Relaxed structures: Ca2Ni2GaC

Films of Ca2Ni2GaC with (100) faces were cut to different thicknesses. Each has the bulk's composition, and bare surfaces. Indices refer to the conventional cell of the ordered crystal (Immm). The in-plane lattice was held at the bulk's, and all atoms relaxed.

The (100) surface of Ca2Ni2GaC (Immm), 4.0 Å film, relaxed in r2SCAN:
12
Lattice="6.0806 0 0 0 8.7894 0 0 0 14.9887" pbc="T T F"
Ga 0 0 5.867
Ca 3.04 1.958 6.366
Ca 3.04 6.832 6.366
C 0 4.395 7.06
Ni 1.747 4.395 7.232
Ni 4.334 4.395 7.232
Ni 1.294 0 7.757
Ni 4.787 0 7.757
C 3.04 0 7.929
Ca 0 2.437 8.622
Ca 0 6.353 8.622
Ga 3.04 4.395 9.121

The (100) surface of Ca2Ni2GaC (Immm), 4.0 Å film, relaxed in PBEsol:
12
Lattice="6.0656 0 0 0 8.6853 0 0 0 14.9887" pbc="T T F"
Ga 0 0 5.876
Ca 3.033 1.929 6.393
Ca 3.033 6.756 6.393
C 0 4.343 7.032
Ni 1.746 4.343 7.212
Ni 4.319 4.343 7.212
Ni 1.286 0 7.777
Ni 4.779 0 7.777
C 3.033 0 7.956
Ca 0 2.414 8.596
Ca 0 6.272 8.596
Ga 3.033 4.343 9.113

The (100) surface of Ca2Ni2GaC (Immm), 4.0 Å film, relaxed in r2SCAN+rVV10:
12
Lattice="6.0656 0 0 0 8.7351 0 0 0 14.9887" pbc="T T F"
Ga 0 0 5.875
Ca 3.033 1.943 6.357
Ca 3.033 6.792 6.357
C 0 4.368 7.05
Ni 1.745 4.368 7.223
Ni 4.32 4.368 7.223
Ni 1.287 0 7.766
Ni 4.778 0 7.766
C 3.033 0 7.939
Ca 0 2.425 8.632
Ca 0 6.31 8.632
Ga 3.033 4.368 9.114

The (100) surface of Ca2Ni2GaC (Immm), 6.0 Å film, relaxed in r2SCAN:
18
Lattice="6.0806 0 0 0 8.7894 0 0 0 16.9774" pbc="T T F"
C 0 4.395 6.443
Ca 3.04 1.768 6.51
Ca 3.04 7.022 6.51
Ga 0 0 6.553
Ni 1.745 4.395 6.589
Ni 4.336 4.395 6.589
Ni 1.294 0 8.489
C 3.04 0 8.489
Ni 4.787 0 8.489
Ca 0 2.764 8.489
Ga 3.04 4.395 8.489
Ca 0 6.025 8.489
Ga 0 0 10.425
Ni 1.745 4.395 10.388
Ni 4.336 4.395 10.388
Ca 3.04 1.768 10.468
C 0 4.395 10.535
Ca 3.04 7.022 10.468

The (100) surface of Ca2Ni2GaC (Immm), 6.0 Å film, relaxed in PBEsol:
18
Lattice="6.0656 0 0 0 8.6853 0 0 0 16.9774" pbc="T T F"
C 0 4.343 6.445
Ga 0 0 6.541
Ca 3.033 1.75 6.53
Ca 3.033 6.935 6.53
Ni 1.743 4.343 6.593
Ni 4.323 4.343 6.593
Ni 1.285 0 8.489
C 3.033 0 8.489
Ni 4.781 0 8.489
Ca 0 2.729 8.489
Ga 3.033 4.343 8.489
Ca 0 5.956 8.489
Ga 0 0 10.437
Ca 3.033 1.75 10.447
Ni 1.743 4.343 10.384
Ni 4.323 4.343 10.384
Ca 3.033 6.935 10.447
C 0 4.343 10.533

The (100) surface of Ca2Ni2GaC (Immm), 6.0 Å film, relaxed in r2SCAN+rVV10:
18
Lattice="6.0656 0 0 0 8.7351 0 0 0 16.9774" pbc="T T F"
C 0 4.368 6.442
Ca 3.033 1.756 6.504
Ca 3.033 6.979 6.504
Ga 0 0 6.552
Ni 1.743 4.368 6.59
Ni 4.322 4.368 6.59
Ni 1.288 0 8.489
C 3.033 0 8.489
Ni 4.778 0 8.489
Ca 0 2.744 8.489
Ga 3.033 4.368 8.489
Ca 0 5.991 8.489
Ga 0 0 10.425
Ni 1.743 4.368 10.387
Ni 4.322 4.368 10.387
Ca 3.033 1.756 10.473
C 0 4.368 10.536
Ca 3.033 6.979 10.473

The (100) surface of Ca2Ni2GaC (Immm), 8.0 Å film, relaxed in r2SCAN:
24
Lattice="6.0806 0 0 0 8.7894 0 0 0 18.9661" pbc="T T F"
Ga 0 0 6.37
Ca 3.04 1.83 6.441
Ca 3.04 6.96 6.441
C 0 4.395 6.582
Ni 1.743 4.395 6.796
Ni 4.338 4.395 6.796
Ni 1.29 0 8.288
C 3.04 0 8.283
Ni 4.791 0 8.288
Ca 0 2.745 8.539
Ca 0 6.045 8.539
Ga 3.04 4.395 8.723
Ga 0 0 10.243
Ca 3.04 1.65 10.427
Ca 3.04 7.14 10.427
C 0 4.395 10.684
Ni 1.75 4.395 10.678
Ni 4.33 4.395 10.678
Ni 1.298 0 12.17
Ni 4.783 0 12.17
C 3.04 0 12.384
Ca 0 2.565 12.525
Ca 0 6.224 12.525
Ga 3.04 4.395 12.596

The (100) surface of Ca2Ni2GaC (Immm), 8.0 Å film, relaxed in PBEsol:
24
Lattice="6.0656 0 0 0 8.6853 0 0 0 18.9661" pbc="T T F"
Ga 0 0 6.374
Ca 3.033 1.808 6.473
Ca 3.033 6.877 6.473
C 0 4.343 6.583
Ni 1.742 4.343 6.792
Ni 4.324 4.343 6.792
Ni 1.282 0 8.303
C 3.033 0 8.293
Ni 4.784 0 8.303
Ca 0 2.712 8.538
Ca 0 5.973 8.538
Ga 3.033 4.343 8.715
Ga 0 0 10.252
Ca 3.033 1.63 10.428
Ca 3.033 7.055 10.428
C 0 4.343 10.673
Ni 1.751 4.343 10.663
Ni 4.315 4.343 10.663
Ni 1.291 0 12.174
Ni 4.775 0 12.174
C 3.033 0 12.384
Ca 0 2.534 12.493
Ca 0 6.151 12.493
Ga 3.033 4.343 12.592

The (100) surface of Ca2Ni2GaC (Immm), 8.0 Å film, relaxed in r2SCAN+rVV10:
24
Lattice="6.0656 0 0 0 8.7351 0 0 0 18.9661" pbc="T T F"
Ga 0 0 6.372
Ca 3.033 1.816 6.435
Ca 3.033 6.919 6.435
C 0 4.368 6.581
Ni 1.741 4.368 6.797
Ni 4.324 4.368 6.797
Ni 1.284 0 8.293
C 3.033 0 8.287
Ni 4.781 0 8.293
Ca 0 2.725 8.542
Ca 0 6.01 8.542
Ga 3.033 4.368 8.722
Ga 0 0 10.244
Ca 3.033 1.643 10.425
Ca 3.033 7.092 10.425
C 0 4.368 10.679
Ni 1.749 4.368 10.674
Ni 4.317 4.368 10.674
Ni 1.291 0 12.17
Ni 4.774 0 12.17
C 3.033 0 12.386
Ca 0 2.551 12.531
Ca 0 6.184 12.531
Ga 3.033 4.368 12.594
